Relaxed point defects in Mg8ZnN6 (P63/mcm)

Each is one defect in a periodic cell, named by the atoms that it adds and removes. Nearby atoms may have rearranged, and its site needn't be the most stable one. Unless it was free, the lattice is the bulk crystal's, which may come from another functional.

K in place of one Mg atom (KMg47N36Zn6, atomic moments summing to 0.8 μB), loosely relaxed in r2SCAN:
90
Lattice="8.9121 5.1454 0 0 10.2908 0 0 0 12.1677" pbc="T T T"
N 5.934 3.454 0.006
N 3.015 5.145 0.002
N 5.933 6.837 0.001
N 0.002 6.872 0.03
N 8.911 8.564 0.011
N 5.927 10.292 0.013
Mg 2.097 3.41 0.893
Mg 7.893 6.765 0.931
Mg 2.101 6.882 0.894
Mg 4.907 8.529 0.917
Mg 7.881 10.289 0.92
Mg 4.905 12.059 0.916
Mg 7.895 13.827 0.932
Mg 4.948 5.148 0.98
K 2.107 10.297 1.081
Mg 0.008 3.422 2.884
Mg 0.013 6.875 2.868
Zn 5.932 10.294 2.947
N 2.004 3.419 2.998
Zn 2.968 5.147 2.994
N 7.92 6.842 3.03
N 2.005 6.867 3.001
Mg 5.927 6.879 3.048
N 4.917 8.607 3.019
N 7.907 10.296 2.996
N 4.914 11.98 3.017
Mg 5.93 13.71 3.047
N 7.93 13.75 3.031
N 4.935 5.148 3.051
Zn 0.009 0.018 3.165
Mg 2.942 8.606 3.35
Mg 2.935 11.969 3.358
N 1.889 10.281 3.481
Mg 1.945 3.5 5.098
Mg 4.915 5.147 5.12
Mg 1.945 6.793 5.1
Mg 7.963 6.865 5.124
Mg 5.019 8.622 5.125
Mg 7.918 10.294 5.062
Mg 5.021 11.961 5.123
Mg 7.972 13.721 5.124
Mg 1.926 10.288 5.387
N 2.987 1.741 6.034
N 2.986 8.547 6.045
N 0.009 3.446 6.083
N 2.945 5.143 6.067
N 0.01 6.842 6.09
N 5.955 6.875 6.073
N 5.971 10.291 6.083
N 5.956 13.701 6.073
N 8.897 5.145 6.179
Mg 3.921 3.415 7.011
Mg 6.965 5.141 7.016
Mg 3.916 6.872 7.017
Mg 6.963 8.625 7.045
Mg 6.964 11.95 7.047
Mg 0.988 1.749 7.109
Mg 0.987 5.141 7.07
Mg 0.994 8.533 7.11
Mg 4.003 10.288 7.092
N 3.977 3.475 9.049
Zn 2.965 5.14 9.04
Mg 5.951 6.863 8.999
Mg 5.958 13.708 8.999
N 0.984 1.704 9.139
N 1.014 5.142 9.147
N 6.934 5.143 9.068
N 3.972 6.811 9.052
N 0.986 8.583 9.139
N 6.93 8.591 9.124
N 3.986 10.29 9.11
Zn 5.942 10.285 9.128
N 6.933 11.98 9.126
Zn 8.906 15.428 9.114
Mg 0.003 3.429 9.204
Mg 0.008 6.856 9.189
Mg 2.989 1.743 9.373
Mg 2.991 8.54 9.373
Mg 4.028 3.561 11.12
Mg 6.894 5.146 11.128
Mg 4.027 6.73 11.119
Mg 0.95 1.649 11.203
Mg 1.063 5.143 11.232
Mg 0.949 8.631 11.204
Mg 6.883 8.562 11.205
Mg 4.042 10.288 11.162
Mg 6.889 12.015 11.208
N 3.08 1.874 11.796
N 3.078 8.419 11.799
N 8.747 5.145 12.008

K in place of one Mg atom (KMg47N36Zn6, charge -1), loosely relaxed in r2SCAN:
90
Lattice="8.9121 5.1454 0 0 10.2908 0 0 0 12.1677" pbc="T T T"
N 0 3.419 0.022
N 5.93 3.453 0.01
N 3.005 5.145 0.002
N 5.929 6.837 0.007
N -0.001 6.869 0.035
N 5.926 10.291 0.014
Mg 2.095 3.416 0.912
Mg 7.894 6.761 0.938
Mg 2.098 6.878 0.911
Mg 4.902 8.531 0.925
Mg 7.878 10.289 0.93
Mg 4.901 12.055 0.926
Mg 7.893 13.828 0.939
Mg 4.937 5.147 0.984
K 2.074 10.288 1.086
Mg 0.007 3.42 2.894
Mg 0.007 6.874 2.88
N 2.001 3.428 3.012
Zn 2.963 5.149 3.01
N 7.919 6.848 3.031
N 2 6.872 3.011
Mg 5.929 6.877 3.048
N 4.915 8.602 3.025
Zn 5.927 10.294 2.96
N 7.908 10.294 3.003
N 4.914 11.989 3.023
Mg 5.929 13.709 3.045
N 7.919 13.741 3.029
N 4.936 5.149 3.053
Zn 0.015 10.292 3.18
Mg 2.929 8.617 3.335
Mg 2.93 11.968 3.327
N 1.911 10.296 3.483
Mg 1.948 3.488 5.109
Mg 4.918 5.148 5.118
Mg 1.946 6.804 5.107
Mg 7.968 6.858 5.116
Mg 5.002 8.619 5.126
Mg 7.915 10.294 5.064
Mg 5.001 11.965 5.126
Mg 7.969 13.723 5.117
Mg 1.935 10.295 5.378
N 2.984 1.742 6.081
N 0.002 3.444 6.091
N 2.949 5.146 6.069
N 0.004 6.844 6.097
N 5.955 6.875 6.077
N 2.984 8.549 6.075
N 5.965 10.289 6.084
N 5.954 13.705 6.077
N 8.896 5.145 6.182
Mg 3.918 3.42 7.031
Mg 6.969 5.141 7.027
Mg 3.916 6.87 7.03
Mg 0.981 1.74 7.117
Mg 0.992 5.14 7.073
Mg 0.985 8.546 7.117
Mg 6.956 8.623 7.052
Mg 4.002 10.287 7.106
Mg 6.953 11.952 7.051
Mg 5.947 6.864 9.006
Mg 5.948 13.715 9.007
N 0.984 1.706 9.143
N 3.973 3.466 9.061
N 1.004 5.141 9.146
Zn 2.969 5.144 9.053
N 6.924 5.142 9.072
Zn 8.9 5.143 9.145
N 3.972 6.819 9.06
N 0.983 8.575 9.142
N 6.929 8.587 9.128
N 3.979 10.287 9.123
Zn 5.939 10.289 9.139
N 6.929 11.987 9.128
Mg 0.003 3.428 9.201
Mg 0.003 6.857 9.186
Mg 2.989 1.743 9.341
Mg 2.987 8.545 9.351
Mg 4.018 3.551 11.12
Mg 6.881 5.145 11.127
Mg 4.019 6.734 11.12
Mg 0.956 1.657 11.202
Mg 1.054 5.143 11.225
Mg 0.948 8.623 11.202
Mg 6.886 8.559 11.207
Mg 4.026 10.289 11.17
Mg 6.888 12.017 11.208
N 3.074 1.875 11.833
N 3.074 8.413 11.823
N 8.735 5.145 11.994
